Relaxed surfaces of CaRu2O6 (P-31m)

Miller indices refer to the conventional cell with roughly a = 5.3 Å, c = 4.9 Å. A slab's termination, or an adsorbate's site, needn't be the most stable one. Unless it was free, the lattice is the bulk crystal's, which may come from another functional.

A (0001) slab (8 Ca, 48 O and 16 Ru atoms), relaxed in r2SCAN:
72
Lattice="5.176 0 0 0 8.9651 0 0 0 34.6433" pbc="T T F"
O 2.996 -0.001 8.708
O 1.03 1.893 8.772
O 1.033 7.068 8.771
Ca 5.169 8.962 8.848
O 3.607 2.795 8.92
O 3.61 6.17 8.919
O 0.616 4.481 8.955
Ru 2.569 1.542 9.874
Ru 0.002 3.03 9.944
Ru 0.004 5.932 9.944
Ru 2.57 7.421 9.874
O 4.273 1.471 10.832
O 4.275 7.492 10.831
O 1.701 8.963 10.779
O 1.664 2.808 11.011
O 1.666 6.155 11.011
O 4.513 4.481 11.072
Ca 0.02 0 12.447
Ca 2.566 4.482 12.4
O 3.236 0 13.805
O 0.963 1.672 13.826
O 3.556 2.809 13.812
O 0.668 4.482 13.834
O 3.556 6.155 13.812
O 0.963 7.292 13.825
Ru 2.589 1.495 14.867
Ru 5.174 2.989 14.87
Ru 5.174 5.975 14.87
Ru 2.589 7.469 14.866
O 1.923 -0.001 15.91
O 4.215 1.66 15.912
O 1.629 2.817 15.914
O 4.504 4.482 15.914
O 1.629 6.147 15.914
O 4.215 7.305 15.911
Ca 0.004 0 17.321
Ca 2.584 4.483 17.323
O 3.26 0 18.729
O 0.959 1.665 18.73
O 3.549 2.823 18.732
O 0.665 4.483 18.733
O 3.549 6.143 18.732
O 0.959 7.3 18.73
Ru 2.59 1.493 19.773
Ru 5.175 2.988 19.777
Ru 5.175 5.978 19.777
Ru 2.59 7.472 19.773
O 1.92 0.001 20.809
O 4.208 1.673 20.831
O 1.625 2.811 20.818
O 4.528 4.483 20.838
O 1.625 6.155 20.818
O 4.208 7.293 20.831
Ca 0.022 0.001 22.244
Ca 2.568 4.483 22.196
O 3.251 0.001 23.571
O 0.924 1.675 23.632
O 0.922 7.293 23.632
O 3.491 3.012 23.812
O 3.489 5.956 23.812
O 0.887 4.484 23.864
Ru 2.586 1.452 24.699
Ru 2.584 7.516 24.699
Ru 0.019 2.941 24.77
Ru 0.018 6.027 24.769
O 1.972 0.002 25.688
O 4.157 1.687 25.723
O 4.154 7.278 25.725
Ca 2.595 4.486 25.796
O 1.558 2.59 25.872
O 4.768 4.483 25.935
O 1.555 6.38 25.873

A (0001) slab (4 Ca, 24 O and 8 Ru atoms, net moment 0.9 μB), relaxed in r2SCAN with the first 18 atoms held:
36
Lattice="5.176 0 0 -2.588 4.4825 0 0 0 33.2356" pbc="T T F"
O 3.254 0 12.416
O 0.961 1.664 12.416
O -1.627 2.818 12.416
Ru 2.588 1.494 13.461
Ru 0 2.988 13.461
O 1.922 0 14.506
O -0.961 1.664 14.506
O 1.627 2.818 14.506
Ca 0 0 15.914
O 3.254 0 17.322
O 0.961 1.664 17.322
O -1.627 2.818 17.322
Ru 2.588 1.494 18.367
Ru 0 2.988 18.367
O 1.922 0 19.412
O -0.961 1.664 19.412
O 1.627 2.818 19.412
Ca 0 0 20.82
O 3.155 0 7.544
O 1.011 1.751 7.544
O -1.577 2.732 7.544
Ru 2.588 1.494 8.523
Ru 0 2.988 8.523
O 1.952 0 9.615
O -0.976 1.69 9.615
O 1.612 2.792 9.615
Ca 0 0 10.97
O 0.824 1.474 22.467
O -1.724 3.032 22.467
O 0.9 4.46 22.467
Ru 2.588 1.494 23.425
Ru 0 2.988 23.389
Ca 0 0 24.433
O -1.088 1.912 24.574
O 1.476 2.584 24.574
O -0.388 4.469 24.574

A (10-12) slab (10 Ca, 60 O and 20 Ru atoms), relaxed in r2SCAN:
90
Lattice="5.176 0 0 0 20.4391 0 0 0 25.461" pbc="T T F"
O 2.973 1.02 7.48
O 2.973 11.239 7.48
O 2.14 4.19 7.557
O 2.139 14.41 7.557
Ru 2.938 2.762 8.174
O 0.931 9.423 8.239
Ru 2.938 12.981 8.174
O 0.931 19.643 8.239
Ca 2.501 6.327 8.575
Ca 2.501 16.547 8.575
O 4.549 3.074 8.707
O 3.482 8.453 8.693
O 4.549 13.293 8.707
O 3.482 18.673 8.693
Ru 2.507 10.147 9.014
Ru 2.507 20.366 9.014
O 1.966 1.754 9.467
O 0.539 6.896 9.498
O 1.966 11.974 9.467
O 0.539 17.116 9.498
Ru 5.116 8.803 9.722
Ru 5.116 19.023 9.721
O 4.185 0.215 10.049
O 4.185 10.435 10.049
O 3.478 5.463 10.389
O 3.478 15.683 10.389
O 1.578 9.376 10.594
O 1.578 19.596 10.594
Ca 0.054 2.228 10.735
Ca 0.054 12.448 10.735
O 0.917 4.472 10.976
O 0.917 14.691 10.976
Ru 5.114 6.167 11.204
Ru 5.114 16.387 11.204
O 4.431 7.947 11.378
O 4.431 18.166 11.378
O 3.266 3.033 11.839
O 3.266 13.252 11.839
Ru 2.527 4.831 11.971
Ru 2.527 15.051 11.971
O 1.566 6.512 12.206
O 1.566 16.732 12.206
O 1.026 1.517 12.697
Ca 2.588 8.642 12.73
O 1.026 11.736 12.697
Ca 2.588 18.862 12.73
O 4.15 5.548 12.764
O 4.15 15.768 12.764
O 3.61 0.553 13.255
O 3.61 10.772 13.255
Ru 2.649 2.234 13.49
Ru 2.649 12.453 13.49
O 1.91 4.032 13.622
O 1.91 14.252 13.622
O 0.745 9.338 14.083
O 0.745 19.557 14.083
Ru 0.062 0.897 14.257
Ru 0.062 11.117 14.257
O 4.259 2.593 14.485
O 4.259 12.813 14.485
Ca 5.122 4.837 14.726
Ca 5.122 15.057 14.726
O 3.598 7.908 14.867
O 3.598 18.128 14.867
O 1.698 1.602 15.072
O 1.698 11.822 15.072
O 0.991 6.85 15.412
O 0.991 17.07 15.412
Ru 0.06 8.481 15.739
Ru 0.06 18.701 15.739
O 4.637 0.169 15.963
O 3.21 5.311 15.994
O 4.637 10.388 15.963
O 3.21 15.53 15.994
Ru 2.669 7.138 16.447
Ru 2.669 17.357 16.447
O 0.627 3.991 16.754
O 1.694 8.831 16.768
O 0.627 14.211 16.754
O 1.694 19.051 16.768
Ca 2.675 0.738 16.886
Ca 2.675 10.957 16.886
O 4.245 7.861 17.222
O 4.245 18.081 17.222
Ru 2.238 4.303 17.287
Ru 2.238 14.523 17.287
O 3.037 2.875 17.904
O 3.036 13.094 17.904
O 2.203 6.046 17.981
O 2.203 16.265 17.981

A (10-11) slab (8 Ca, 48 O and 16 Ru atoms), relaxed in r2SCAN:
72
Lattice="5.176 0 0 0 13.2906 0 0 0 27.2092" pbc="T T F"
O 3.599 6.455 7.51
O 1.011 13.1 7.51
O 1.894 2.488 7.735
O 4.482 9.133 7.735
Ru 2.454 0.867 8.223
Ru 5.042 7.512 8.223
O 0.938 5.76 8.281
O 3.526 12.406 8.281
Ca 0.052 3.604 8.693
Ca 2.64 10.249 8.693
O 4.223 1.45 8.751
O 1.635 8.095 8.751
Ru 2.531 6.38 9.077
Ru 5.119 13.025 9.077
O 3.239 4.611 9.55
O 0.651 11.256 9.55
O 1.613 0.601 9.846
O 4.201 7.246 9.846
O 0.942 3.492 10.795
O 3.53 10.138 10.795
O 1.859 6.16 10.92
O 4.447 12.806 10.92
Ru 2.568 4.414 11.351
Ru 5.156 11.059 11.352
O 3.531 2.738 11.654
O 0.943 9.383 11.654
Ca 2.616 0.557 12.018
Ca 0.028 7.203 12.017
O 4.188 5.064 12.202
O 1.6 11.71 12.202
Ru 5.154 3.401 12.484
Ru 2.566 10.046 12.485
O 0.665 1.63 12.906
O 3.253 8.276 12.907
O 1.602 4.309 13.041
O 4.19 10.955 13.041
O 3.574 0.508 14.168
O 0.986 7.154 14.168
O 4.511 3.187 14.302
O 1.923 9.833 14.303
Ru 0.022 1.417 14.725
Ru 2.61 8.062 14.725
O 3.576 6.399 15.007
O 0.988 13.044 15.007
Ca 2.56 4.26 15.192
Ca 5.148 10.906 15.192
O 1.645 2.08 15.555
O 4.233 8.725 15.556
Ru 2.608 0.404 15.858
Ru 0.02 7.05 15.858
O 0.729 5.303 16.289
O 3.317 11.948 16.289
O 4.234 1.325 16.414
O 1.646 7.971 16.414
O 3.563 4.217 17.363
O 0.975 10.862 17.363
O 1.937 0.207 17.659
O 4.525 6.852 17.659
Ru 0.057 5.083 18.132
Ru 2.645 11.728 18.132
Ca 5.124 1.214 18.516
O 0.953 3.368 18.458
Ca 2.536 7.859 18.516
O 3.541 10.013 18.458
O 1.65 5.703 18.929
O 4.238 12.348 18.928
Ru 2.722 3.951 18.986
Ru 0.134 10.596 18.986
O 3.282 2.33 19.474
O 0.694 8.975 19.474
O 4.165 5.008 19.699
O 1.577 11.654 19.699

A (11-22) slab (12 Ca, 72 O and 24 Ru atoms), relaxed in r2SCAN:
108
Lattice="8.9651 0 0 0 14.263 0 0 0 24.5224" pbc="T T F"
O 8.963 6.308 6.983
O 0.002 13.439 6.983
O 6.32 1.14 7.64
O 2.641 1.151 7.635
O 2.645 8.272 7.64
O 6.324 8.283 7.635
O 2.468 5.385 7.717
O 6.484 5.398 7.714
O 2.481 12.529 7.714
O 6.497 12.517 7.717
Ca 0.009 3.501 7.986
Ru 1.452 7.074 7.961
Ru 7.511 7.079 7.957
Ca 8.956 10.633 7.986
Ru 1.455 14.21 7.957
Ru 7.513 14.206 7.961
O 8.964 1.316 8.24
O 0.001 8.448 8.24
O 4.482 3.826 9.172
O 4.483 10.958 9.172
Ca 4.481 1.495 9.506
O 1.627 3.625 9.524
O 7.343 3.632 9.516
Ru 2.976 5.024 9.486
Ru 5.987 5.026 9.482
Ca 4.484 8.627 9.506
O 1.622 10.764 9.516
O 7.338 10.756 9.524
Ru 2.978 12.158 9.482
Ru 5.989 12.156 9.486
O 4.48 6.262 9.682
O 1.58 6.457 9.709
O 7.379 6.462 9.705
O 4.485 13.394 9.682
O 1.586 13.594 9.705
O 7.385 13.588 9.709
O 2.802 1.751 11.227
O 6.163 1.754 11.22
O 0.001 1.999 11.167
O 2.802 8.886 11.22
O 6.163 8.882 11.227
O 8.964 9.13 11.167
Ru 1.504 3.199 11.416
Ru 7.464 3.201 11.409
O 2.852 4.582 11.422
O 6.116 4.584 11.418
Ru 1.501 10.333 11.409
Ru 7.461 10.33 11.416
O 2.849 11.716 11.418
O 6.113 11.713 11.422
Ca 8.961 6.784 11.465
Ca 0.004 13.915 11.465
O 0.002 4.399 11.708
O 8.963 11.531 11.708
O 4.484 0.09 12.814
O 4.481 7.221 12.814
Ru 2.981 1.288 13.114
Ru 5.987 1.29 13.107
Ca 4.487 4.837 13.058
O 1.63 7.039 13.1
O 7.331 7.036 13.104
Ru 2.978 8.422 13.107
Ru 5.984 8.419 13.114
Ca 4.479 11.968 13.058
O 1.634 14.168 13.104
O 7.335 14.171 13.1
O 1.681 2.735 13.303
O 7.285 2.739 13.295
O 1.68 9.87 13.295
O 7.284 9.867 13.303
O 4.484 2.49 13.356
O 4.482 9.622 13.356
O 2.902 5.164 14.813
O 6.069 5.158 14.817
O 0.002 5.359 14.841
O 2.896 12.29 14.817
O 6.063 12.295 14.813
O 8.963 12.49 14.841
O 2.86 0.857 15.006
O 6.11 0.865 14.999
Ca 8.963 2.994 15.016
Ru 1.507 6.596 15.036
Ru 7.461 6.595 15.04
O 2.855 7.996 14.999
O 6.105 7.988 15.006
Ca 0.002 10.125 15.016
Ru 1.505 13.726 15.04
Ru 7.458 13.728 15.036
O 0 0.663 15.351
O 0 7.795 15.351
O 4.482 3.173 16.282
O 4.483 10.305 16.282
Ca 4.491 0.988 16.536
Ca 4.474 8.119 16.536
Ru 3.03 4.547 16.562
Ru 5.937 4.542 16.565
Ru 3.028 11.674 16.565
Ru 5.935 11.678 16.562
O 2.015 6.236 16.805
O 6.964 6.223 16.808
O 2.001 13.355 16.808
O 6.95 13.367 16.805
O 1.837 3.349 16.883
O 7.124 3.338 16.887
O 1.841 10.47 16.887
O 7.128 10.481 16.883
O 4.484 5.313 17.54
O 4.481 12.444 17.54
